Relaxed structures: amorphous Si44H30C19O7 at 2.209 g/cm³

A learned potential made each cell by melting and quenching, and DFT then relaxed it at 0 K.

A cell of the glass, at a fixed density (C24H38O9Si56), relaxed in r2SCAN+rVV10:
127
Lattice="11.538 0 0 0 11.538 0 0 0 11.538" pbc="T T T"
H 10.474 2.917 0.245
H 4.401 11.068 0.217
O 10.527 5.218 0.32
Si 2.013 2.439 0.535
Si 8.649 10.954 0.549
H 10.489 8.565 0.621
C 8.468 1.409 0.698
O 3.623 2.658 0.743
O 1.29 3.898 0.707
Si 7.388 7.283 0.668
H 11.036 1.045 0.862
O 4.925 4.877 0.863
C 7.672 5.361 0.856
H 3.157 9.152 0.957
Si 6.765 2.048 1.101
Si 2.106 10.167 1.21
H 5.852 0.9 1.322
Si 9.447 5.134 1.546
Si 9.37 8.222 1.542
H 0.861 9.414 1.502
H 1.486 1.61 1.621
H 0.987 7.082 1.63
Si 9.91 1.822 1.812
H 4.634 8.141 1.941
Si 6.178 4.876 1.964
H 7.467 10.454 2.331
H 3.066 6.031 2.542
C 9.917 6.654 2.5
Si 5.978 7.798 2.495
C 9.802 3.536 2.561
C 6.611 3.168 2.713
H 9.146 9.135 2.699
Si 0.205 6.69 2.801
H 11.279 10.773 2.845
H 3.077 1.157 2.893
Si 2.715 11.297 3.244
O 0.6 5.171 3.262
H 0.745 2.676 3.361
C 5.724 6.118 3.364
Si 10.349 0.224 3.458
Si 6.768 9.763 3.52
Si 8.28 3.346 3.618
Si 11.356 3.784 3.664
H 9.077 11.034 3.666
Si 3.868 6.244 3.763
H 4.041 2.986 3.869
O 0.606 7.715 4.018
H 5.319 0.865 4.087
Si 9.019 6.632 4.082
H 7.849 7.54 4.069
Si 5.45 2.662 4.197
Si 4.827 10.837 4.188
H 3.619 7.614 4.294
O 8.367 1.929 4.493
C 8.319 4.915 4.588
H 3.482 5.278 4.823
Si 6.604 5.463 4.887
H 5.688 4.225 5.024
C 11.089 0.718 5.091
Si 1.401 0.092 5.189
H 2.15 3.219 5.342
H 10.281 9.647 5.251
C 11.057 3.859 5.512
Si 0.186 7.418 5.586
C 9.942 6.944 5.664
Si 7.609 9.963 5.742
Si 7.954 1.057 5.886
Si 9.688 5.057 5.923
Si 11.093 10.617 6.031
H 1.066 6.348 6.084
Si 10.737 2.101 6.271
Si 1.206 3.632 6.414
O 6.563 6.092 6.392
H 0.498 8.6 6.419
Si 5.345 10.054 6.378
Si 5.871 1.974 6.475
Si 8.824 8.043 6.836
H 2.701 8.55 6.8
H 4.449 6.961 6.954
C 9.126 1.807 7.171
Si 2.145 0.94 7.309
O 2.061 4.708 7.307
H 4.614 5.007 7.323
Si 4.077 8.342 7.31
Si 4.438 0.363 7.421
C 0.653 2.199 7.454
C 9.001 4.897 7.574
Si 7.602 6.179 7.728
C 10.746 10.679 7.893
C 6.396 3.023 8.009
Si 8.266 3.269 8.062
H 7.125 11.531 8.086
H 1.582 9.375 8.21
Si 9.48 0.527 8.496
Si 5.251 4.496 8.545
Si 10.193 8.969 8.458
Si 1.083 10.734 8.482
H 11.349 8.06 8.711
Si 2.119 4.854 8.942
C 7.653 0.224 9.038
Si 10.072 4.918 9.161
H 2.293 6.295 9.205
C 4.719 0.802 9.288
Si 3.254 2.009 9.268
Si 0.378 2.359 9.31
C 6.562 5.788 9.32
Si 6.321 1.737 9.453
C 3.726 3.912 9.635
C 0.342 4.265 9.564
H 9.978 6.312 9.676
Si 4.246 8.636 9.662
H 9.478 9.071 9.758
C 10.438 1.316 9.861
C 8.787 3.725 9.872
Si 6.353 7.635 10.096
Si 7.217 10.325 10.233
H 3.064 8.034 10.345
C 1.787 1.662 10.424
Si 4.892 10.796 10.373
Si 7.33 4.536 10.672
Si 1.465 11.331 10.751
Si 9.387 2.361 10.888
C 6.238 2.936 11.01
Si 10.747 11.502 11.124
Si 4.538 3.651 11.337
Si 0.478 4.929 11.286
H 1.214 6.205 11.26

A cell of the glass, at a fixed density (C24H38O9Si56), relaxed in r2SCAN+rVV10:
127
Lattice="11.538 0 0 0 11.538 0 0 0 11.538" pbc="T T T"
H 1.101 4.888 0.094
Si 1.986 10.89 0.078
C 1.858 9.052 0.172
H 3.11 3.795 0.344
H 8.306 10.58 0.25
C 10.166 6.505 0.39
H 0.86 8.718 0.472
H 10.959 3.229 0.642
C 10.091 5.149 0.839
O 6.042 8.527 0.783
H 2.58 8.598 0.846
H 5.965 4.107 0.946
H 7.241 6.079 0.944
Si 10.304 0.732 1.021
Si 9.497 10.081 1.009
H 9.643 7.184 1.066
Si 3.839 1.762 1.446
C 3.328 3.614 1.41
O 4.575 6.234 1.415
C 2.829 0.161 1.523
H 7.461 2.47 1.53
H 3.682 11.016 1.677
Si 4.864 4.625 1.79
Si 5.188 7.674 1.843
O 0.005 1.293 1.984
H 2.046 5.267 2.034
H 8.084 8.47 2.02
Si 8.757 2.067 2.13
H 1.249 3.687 2.131
C 9.584 4.901 2.098
C 2.201 4.204 2.262
O 3.953 8.621 2.334
H 7.259 11.021 2.334
H 2.217 0.063 2.42
H 10.777 3.239 2.444
H 8.583 6.803 2.545
C 8.599 9.324 2.465
H 5.376 0.297 2.637
C 9.772 3.578 2.729
C 5.08 1.339 2.785
H 5.989 1.931 2.841
C 9.049 5.947 3.019
C 7.553 10.258 3.069
H 0.169 6.574 3.155
O 6.059 7.448 3.206
H 9.275 8.925 3.227
H 2.466 4.138 3.315
H 6.641 9.685 3.275
H 6.535 4.503 3.545
Si 0.188 1.087 3.596
C 5.44 4.443 3.589
O 0.253 10.998 3.629
H 8.302 5.511 3.697
H 4.576 1.379 3.761
H 5.231 3.403 3.844
O 1.741 8.917 3.755
Si 3.336 9.018 3.768
O 1.578 1.878 3.944
Si 10.549 6.427 4.085
H 3.869 10.301 4.245
Si 8.767 1.061 4.254
C 7.968 10.922 4.382
H 3.796 5.47 4.517
Si 9.871 3.491 4.62
H 1.429 5.266 4.612
C 4.871 5.332 4.705
Si 5.487 7.087 4.702
Si 0.671 9.813 4.664
C 10.508 1.678 4.841
O 3.847 7.8 4.828
H 7.026 11.259 4.87
C 10.869 4.968 5.247
Si 1.576 2.857 5.31
C 0.872 4.642 5.324
H 3.04 3.087 5.445
Si 10.505 8.4 5.361
Si 7.844 2.747 5.529
H 6.536 3.422 5.538
Si 8.512 9.721 5.713
Si 6.745 8.277 6.314
Si 5.258 0.859 6.427
Si 0.16 1.591 6.647
Si 4.791 4.885 6.57
Si 3.035 7.628 6.62
Si 1.413 10.989 6.562
Si 10.192 5.414 7.026
Si 1.557 5.026 7.054
Si 0.521 7.792 7.071
C 3.257 5.879 7.16
Si 4.71 9.072 7.372
Si 3.614 11.134 7.388
Si 8.519 1.817 7.521
Si 4.441 2.789 7.478
Si 8.228 6.949 7.612
Si 8.826 11.052 7.607
Si 10.254 3.284 7.943
C 0.2 6.097 7.867
Si 6.612 5.391 8.005
Si 6.69 0.363 8.281
Si 0.833 9.65 8.406
Si 2.38 3.355 8.459
Si 1.077 1.535 9
Si 3.218 5.515 9.09
Si 5.803 2.603 9.342
Si 10.371 10.521 9.262
Si 2.933 0.178 9.615
Si 4.543 8.504 9.554
Si 5.281 6.27 9.726
Si 7.53 4.04 9.788
Si 0.329 6.066 9.769
Si 7.99 7.871 9.847
C 2.054 6.645 10.012
Si 2.26 8.497 9.98
Si 9.654 3.178 10.144
Si 10.677 1.079 10.307
H 0.92 3.682 10.392
Si 6.401 0.009 10.594
Si 9.931 8.757 10.69
Si 4.557 1.369 10.814
C 0.416 4.531 10.85
C 10.725 7.078 10.81
Si 6.279 9.228 10.803
Si 7.166 5.972 11.002
H 7.552 0.785 11.139
H 2.307 6.46 11.069
C 10.68 4.064 11.529
H 0.575 11.335 11.486

A cell of the glass, at a fixed density (C24H38O9Si55), relaxed in r2SCAN+rVV10:
126
Lattice="11.4849 0 0 0 11.4849 0 0 0 11.4849" pbc="T T T"
Si 7.4 4.472 0.035
Si 3.644 8.844 0.235
H 4.734 2.248 0.27
Si 0.631 10.125 0.346
Si 5.558 6.561 0.43
H 7.054 9.329 0.417
H 0.814 2.416 0.542
H 3.026 3.957 0.514
H 10.043 1.973 0.652
Si 4.454 3.629 0.691
C 1.861 8.705 0.676
Si 1.407 1.093 0.874
O 10.283 4.799 1.188
H 4.457 0.466 1.311
Si 0.29 5.479 1.292
O 4.581 9.441 1.422
H 2.665 1.401 1.584
C 0.215 11.393 1.645
H 1.217 4.434 1.748
C 8.563 7.053 1.691
Si 10.173 8.087 1.701
H 7.555 10.533 1.683
Si 10.034 1.08 1.83
H 6.551 1.704 1.946
C 7.575 4.204 1.868
Si 9.03 5.264 2.17
O 4.853 3.816 2.28
C 5.522 6.574 2.34
H 6.703 9.047 2.345
Si 4.533 10.842 2.285
H 3.074 5.4 2.353
C 0.121 6.95 2.425
Si 1.72 7.999 2.425
Si 8.704 10.865 2.515
Si 7.737 2.403 2.555
Si 7.051 7.684 2.729
Si 6.057 4.837 2.78
C 9.955 9.488 2.926
Si 3.62 6.631 2.976
H 5.787 11.006 3.057
Si 0.088 10.51 3.246
C 1.469 9.299 3.765
C 9.52 5.208 3.942
H 2.215 2.107 3.973
Si 3 10.448 3.987
Si 10.22 1.594 4.064
Si 11.018 6.343 4.111
C 7.684 7.737 4.496
Si 9.34 8.813 4.548
C 0.098 0.369 4.596
C 6.437 4.776 4.601
Si 8.435 0.123 4.685
H 5.33 2.257 4.748
Si 6.698 2.869 4.691
Si 1.889 0.903 4.789
Si 10.317 3.758 4.949
Si 8.029 5.88 4.865
H 7.045 0.385 5.135
Si 3.025 6.159 5.295
C 10.621 7.728 5.272
Si 0.825 8.522 5.415
Si 0.776 5.025 5.578
Si 4.601 9.858 5.659
C 9.287 10.278 5.749
Si 5.12 5.101 5.954
Si 6.656 8.38 6.01
H 5.099 11.21 6.044
Si 10.97 11.102 6.141
H 2.219 1.206 6.208
C 2.203 7.546 6.305
H 4.702 3.791 6.532
C 8.454 5.879 6.7
C 0.765 9.842 6.738
Si 7.528 2.454 6.857
Si 10.021 6.985 6.916
Si 2.701 9.338 6.894
Si 9.087 4.116 6.972
O 10.51 0.848 7.17
C 11.457 5.825 7.24
Si 6.701 6.299 7.211
Si 8.448 9.469 7.196
H 2.401 3.1 7.44
Si 1.452 6.69 7.851
Si 9.165 1.282 8.022
H 4.64 2.034 8.085
H 7.734 10.363 8.118
C 9.746 8.403 8.203
Si 11.482 9.213 8.328
O 2.347 5.437 8.446
H 5.565 11.023 8.446
H 3.057 0.173 8.521
H 1.053 1.203 8.48
Si 5.937 2.597 8.545
Si 10.75 4.628 8.478
H 5.791 8.647 8.482
Si 2.044 3.841 8.665
H 4.342 5.48 8.745
H 6.559 5.97 8.826
H 3.839 7.407 8.767
H 8.736 0.201 8.912
H 9.526 2.366 8.962
O 0.459 3.631 9.023
Si 3.016 8.624 8.976
C 1.218 8.017 9.181
O 11.154 10.583 9.151
Si 5.421 4.729 9.379
Si 5.627 9.845 9.355
Si 0.366 0.525 9.589
H 10.171 5.359 9.64
H 6.376 1.833 9.746
H 2.872 3.363 9.8
Si 3.193 11.401 9.988
Si 9.258 8.431 10.142
H 10.764 1.321 10.172
C 3.928 9.722 10.151
H 4.122 0.948 10.494
H 7.97 3.399 10.662
Si 7.543 9.97 10.662
C 1.574 0 10.847
H 7.902 11.387 10.947
Si 0.787 7.679 10.962
C 5.547 4.81 11.193
O 0.78 6.064 11.316
Si 7.92 6.792 11.383
O 4.204 7.327 11.413
C 10.723 8.649 11.406

A cell of the glass, at a fixed density (C24H38O9Si56), relaxed in r2SCAN+rVV10:
127
Lattice="11.538 0 0 0 11.538 0 0 0 11.538" pbc="T T T"
O 7.766 5.931 0.06
Si 6.234 6.572 0.087
O 0.096 0.526 0.189
Si 7.11 8.796 0.164
Si 1.381 4.082 0.296
C 4.327 0.432 0.417
O 9.323 1.517 0.648
Si 3.062 10.587 0.611
C 2.152 2.437 0.998
H 3.816 9.374 0.953
Si 5.634 3.746 1.23
C 7.505 3.495 1.272
C 6.875 0.355 1.485
Si 0.963 1.01 1.473
C 5.327 5.607 1.476
Si 3.475 5.835 1.541
Si 0.018 7.431 1.451
Si 8.017 1.76 1.558
H 9.223 10.557 1.639
H 3.182 7.239 1.939
Si 7.801 10.278 1.902
H 10.143 7.363 1.973
H 5.232 8.603 2.013
C 1.827 10.958 1.99
Si 5.149 0.726 2.128
Si 0.74 5.227 2.214
Si 0.563 9.556 2.432
H 10.769 10.201 2.432
C 4.895 2.596 2.613
Si 2.991 2.9 2.64
H 7.337 6.909 2.597
O 11.53 1.528 2.717
C 2.596 4.773 2.836
Si 8.304 4.005 2.964
Si 6.182 6.114 3.085
O 8.408 2.158 3.24
Si 5.183 9.144 3.398
C 4.527 10.975 3.376
Si 2.712 11.384 3.576
Si 10.725 4.714 3.87
H 8.259 8.001 3.92
Si 7.485 9.267 3.949
C 2.434 1.686 3.974
C 6.819 4.618 3.974
Si 0.589 1.912 4.224
Si 5.559 3.26 4.293
Si 0.677 8.376 4.449
H 2.107 7.888 4.503
Si 3.139 5.241 4.574
Si 4.653 7.149 4.556
H 2.223 10.608 4.74
Si 10.468 6.835 4.789
H 6.608 0.077 4.911
Si 8.332 1.746 4.938
C 0.133 3.523 4.864
H 8.555 0.295 5.005
Si 5.211 11.184 5.064
H 7.886 9.927 5.21
O 0.23 0.739 5.358
C 4.092 3.782 5.442
H 2.019 5.757 5.374
H 9.497 2.457 5.482
Si 3.141 2.097 5.649
C 6.775 2.52 5.598
H 5.258 9.84 5.719
Si 7.261 4.412 5.784
H 8.683 4.803 5.861
C 4.324 0.698 6.268
Si 0.084 9.229 6.539
H 10.668 10.374 6.517
Si 0.708 3.841 6.562
Si 5.631 6.958 6.666
Si 5.856 1.551 6.95
Si 0.485 1.096 6.961
C 1.891 2.334 7.032
C 6.22 5.234 7.111
Si 10.414 7.294 7.077
Si 4.655 4.207 7.242
H 8.969 3.992 7.437
H 6.76 0.51 7.484
H 10.746 1.618 7.493
H 11.127 3.767 7.542
H 9.037 7.706 7.471
Si 3.892 10.814 7.518
Si 2.018 9.648 7.765
H 6.758 9.76 7.792
H 0.809 11.488 7.832
Si 1.734 5.475 7.932
H 8.453 1.786 8.178
C 5.036 2.62 8.187
Si 2.699 7.542 8.308
Si 3.083 2.631 8.475
C 3.25 4.501 8.544
Si 8.814 3.148 8.626
H 8.354 11.366 8.564
H 7.955 6.474 8.838
Si 4.925 7.567 8.783
Si 5.654 9.752 8.806
Si 6.88 5.459 8.887
Si 11.244 6.154 8.97
H 8.753 9.044 9.064
H 10.091 3.15 9.339
H 10.243 5.152 9.399
Si 8.334 10.339 9.621
C 7.472 3.878 9.692
H 10.315 1.365 9.823
Si 5.982 2.768 9.794
O 2.746 1.808 9.851
C 5.456 6.16 9.941
Si 4.049 4.881 10.225
O 6.554 1.3 10.256
H 11.451 9.116 10.287
C 6.612 10.131 10.419
Si 2.313 7.142 10.632
H 0.503 3.759 10.677
Si 0.072 7.694 10.695
O 9.44 10.796 10.763
H 2.339 10.362 10.874
Si 10.172 0.665 11.084
C 4.796 3.339 11.099
H 8.439 8.323 11.199
Si 6.069 0.125 11.292
Si 3.493 1.977 11.331
H 3.357 7.996 11.259
H 9.69 4.309 11.365
Si 8.216 4.372 11.35
C 2.706 5.437 11.384

A cell of the glass, at a fixed density (C24H38O9Si56), relaxed in r2SCAN+rVV10:
127
Lattice="11.538 0 0 0 11.538 0 0 0 11.538" pbc="T T T"
Si 8.9 6.352 0.014
C 9.617 1.763 0.101
H 7.139 0.546 0.197
Si 8.752 3.34 0.168
Si 6.188 4.806 0.158
C 9.905 4.761 0.247
O 2.61 1.719 0.316
Si 1.612 3.052 0.283
Si 6.161 8.918 0.292
C 2.679 4.547 0.428
Si 1.618 6.063 0.425
C 0.434 8.877 0.389
H 2.605 7.159 0.53
O 7.234 3.567 0.684
Si 2.288 9.366 0.824
H 5.094 2.006 1.216
H 6.197 10.112 1.197
Si 11.038 1.233 1.344
C 5.272 5.576 1.461
C 0.457 2.901 1.756
Si 10.939 4.538 1.751
Si 11.191 7.85 1.808
Si 9.211 10.353 1.834
C 0.428 6.064 1.893
Si 5.592 7.29 1.872
H 4.246 7.992 1.945
Si 8.844 7.867 1.997
Si 3.699 4.945 2.108
H 7.901 10.979 2.149
H 3.603 0.596 2.546
Si 4.465 1.808 2.54
H 8.567 2.021 2.551
C 10.445 0.067 2.784
O 9.928 4.453 3.045
Si 2.752 8.232 2.989
H 7.301 3.342 3.104
C 3.52 3.327 3.19
H 6.091 7.605 3.246
Si 1.63 2.914 3.365
C 2.902 6.273 3.415
H 5.571 1.501 3.495
H 6.845 5.736 3.482
Si 9.253 1.283 3.63
H 5.223 10.318 3.619
Si 1.094 5.9 3.687
Si 0.533 8.619 3.795
H 3.662 9.077 3.783
H 1.54 1.539 3.925
H 7.564 9.85 3.904
Si 6.74 4.361 3.999
H 8.221 0.615 4.446
Si 11.325 10.725 4.36
Si 10.497 3.939 4.507
C 0.812 4.17 4.504
O 10.062 2.353 4.589
Si 6.289 10.041 4.61
H 8.873 7.434 4.668
Si 4.608 3.775 4.793
C 0.211 7.122 4.891
Si 3.508 5.811 5.234
H 6.005 8.778 5.347
Si 9.958 6.857 5.492
H 2.71 0.05 5.817
C 9.748 5.002 5.803
H 3.525 8.923 5.816
H 8.476 10.07 5.838
Si 7.894 4.766 5.927
Si 9.771 10.747 6.11
Si 1.733 4.476 6.159
Si 1.318 11.197 6.198
Si 6.116 0.05 6.345
H 7.328 6.105 6.281
H 9.502 0.602 6.554
Si 3.536 7.724 6.687
H 0.685 0.854 6.814
Si 5.208 2.22 6.754
Si 0.519 7.154 6.752
H 4.887 10.851 6.859
O 1.975 3.122 7.12
C 10.256 7.628 7.22
H 10.872 3.051 7.324
Si 10.659 4.527 7.366
C 0.765 5.43 7.405
H 8.322 2.264 7.514
Si 7.206 3.263 7.517
H 4.727 7.813 7.558
C 1.956 7.87 7.74
Si 10.176 9.383 7.912
H 5.969 5.996 8.242
Si 1.571 9.701 8.218
Si 9.279 6.836 8.615
H 8.832 9.502 8.569
Si 6.768 11.401 8.576
H 1.63 1.273 8.695
Si 1.759 2.738 8.721
Si 1.772 6.265 8.792
Si 4.804 1.065 8.898
C 9.77 5.01 8.881
H 10.534 1.182 9.002
H 6.644 9.983 8.993
Si 6.934 6.77 9.059
H 6.406 8.133 9.246
C 11.502 9.507 9.25
Si 8.078 4.427 9.34
O 3.235 5.661 9.277
O 8.068 0.508 9.413
O 3.151 3.149 9.45
Si 3.248 10.906 9.49
H 3.965 7.819 9.93
H 8.368 3.124 10.147
H 5.031 1.808 10.16
C 0.533 3.211 10.154
Si 11.042 4.804 10.238
Si 11.011 1.68 10.317
Si 3.612 4.441 10.34
C 0.691 6.279 10.314
C 9.571 7.58 10.328
Si 11.406 7.951 10.391
O 5.18 4.158 10.559
C 7.375 5.718 10.588
Si 4.06 9.075 10.719
Si 8.435 0.429 11.026
Si 11.141 10.319 10.99
Si 8.49 8.829 11.264
C 0.338 0.401 11.381
Si 2.165 0.153 11.461
C 9.346 10.447 11.472

A cell of the glass, at a fixed density (C24H38O8Si55), relaxed in r2SCAN+rVV10:
125
Lattice="11.4544 0 0 0 11.4544 0 0 0 11.4544" pbc="T T T"
Si 9.96 3.26 0.042
H 9.568 0.477 0.061
H 0.684 1.267 0.344
C 0.974 9.948 0.314
H 6.18 2.156 0.432
H 3.352 1.387 0.546
Si 8.498 11.069 0.611
C 9.26 9.313 0.746
Si 5.712 10.253 0.652
H 9.067 2.537 0.988
C 11.034 4.466 0.951
Si 6.972 5.474 1.119
Si 10.134 6.166 1.061
C 6.369 8.542 1.067
Si 4.72 7.528 1.206
Si 2.635 9.841 1.234
H 7.269 4.034 1.299
C 11.447 7.385 1.402
Si 11.091 9.156 1.387
Si 3.933 4.71 1.511
C 2.142 5.271 1.603
C 8.416 6.409 1.934
H 5.583 11.082 1.877
C 5.305 5.909 1.954
C 3.116 8.191 2.026
Si 8.056 8.301 2.008
H 1.384 2.711 2.146
H 4.04 3.428 2.232
Si 1.587 6.973 2.228
H 0.301 1.011 2.302
Si 0.85 4.078 2.359
O 2.453 11.008 2.408
H 4.291 1.485 2.53
H 6.062 2.955 2.649
Si 8.043 0.411 2.763
H 9.613 4.357 2.999
C 11.313 9.941 3.098
Si 0.985 11.415 3.068
Si 8.665 5.405 3.494
Si 6.959 2.287 3.609
H 10.252 2.17 3.694
Si 5.505 6.488 3.709
Si 9.683 10.566 3.72
Si 3.942 8.232 3.769
C 8.412 9.067 3.755
Si 4.334 1.021 3.933
H 6.893 6.896 4.054
C 1.126 7.109 4.094
C 0.506 4.247 4.234
Si 7.077 10.335 4.282
H 1.327 0.489 4.411
H 5.894 1.394 4.398
Si 0.55 8.835 4.483
H 5.151 5.386 4.642
Si 4.745 10.277 4.623
Si 11.343 5.936 4.812
Si 10.789 2.916 4.86
C 9.473 6.288 4.879
Si 7.699 3.954 5.044
Si 2.736 6.622 5.013
H 1.722 9.595 5.028
Si 9.069 8.063 5.184
O 9.999 11.334 5.153
Si 2.132 4.202 5.339
H 7.531 10.903 5.585
H 0.127 1.991 5.708
Si 3.627 2.302 5.803
C 10.701 8.782 5.813
C 9.35 3.527 5.926
H 6.031 6.306 6.455
O 8 8.208 6.483
Si 10.607 10.518 6.454
Si 9.54 5.29 6.572
C 11.275 5.921 6.723
Si 3.918 11.17 6.679
H 8.194 1.136 6.78
H 0.487 11.055 6.825
Si 6.675 5.033 6.896
Si 11.174 7.696 7.239
H 5.19 0.208 7.306
Si 9.032 2.255 7.269
Si 3.109 6.802 7.28
Si 5.289 3.138 7.45
Si 1.344 5.18 7.442
H 5.352 8.809 7.522
H 9.68 10.657 7.578
H 1.009 8.194 7.728
H 10.323 1.72 7.785
Si 3.895 9.018 7.852
C 8.238 5.721 7.953
Si 8.309 7.622 7.985
H 6.627 10.777 8.238
O 9.902 8.034 8.276
H 8.32 2.897 8.378
Si 4.024 4.836 8.361
H 0.222 6.474 8.963
H 0.837 9.7 9.093
H 1.933 2.564 9.235
H 8.831 10.953 9.186
Si 1.977 4.041 9.375
Si 7.471 10.389 9.385
C 7.634 8.518 9.535
H 7.151 2.073 9.655
H 11.113 0.093 9.923
Si 8.461 5.432 9.859
O 2.18 0.388 9.997
O 4.798 1.14 9.98
Si 3.605 8.825 10.138
Si 4.997 5.565 10.314
Si 1.251 8.869 10.259
O 8.981 3.975 10.374
Si 0.161 6.856 10.425
Si 6.3 1.377 10.629
H 10.731 2.315 10.677
C 6.848 5.854 10.739
C 9.719 6.601 10.709
Si 6.436 7.688 10.75
Si 9.112 8.28 10.67
Si 3.575 0.493 10.837
C 4.584 7.365 10.756
Si 0.787 0.125 10.874
C 6.952 11.125 11.013
O 4.353 4.457 11.38
Si 1.164 5.032 11.395
C 3.972 10.224 11.412
